Relaxed crystal structures

Zn2InGaO5 (R3m), relaxed in r2SCAN:
{"group": "R3m", "cell": {"a": 3.298, "c": 33.602}, "sites": [["Zn", "3a", 0, 0, 0.0035], ["Zn", "3a", 0, 0, 0.1559], ["Ga", "3a", 0, 0, 0.4131], ["In", "3a", 0, 0, 0.5796], ["O", "3a", 0, 0, 0.0799], ["O", "3a", 0, 0, 0.2142], ["O", "3a", 0, 0, 0.3547], ["O", "3a", 0, 0, 0.4716], ["O", "3a", 0, 0, 0.9452]]}
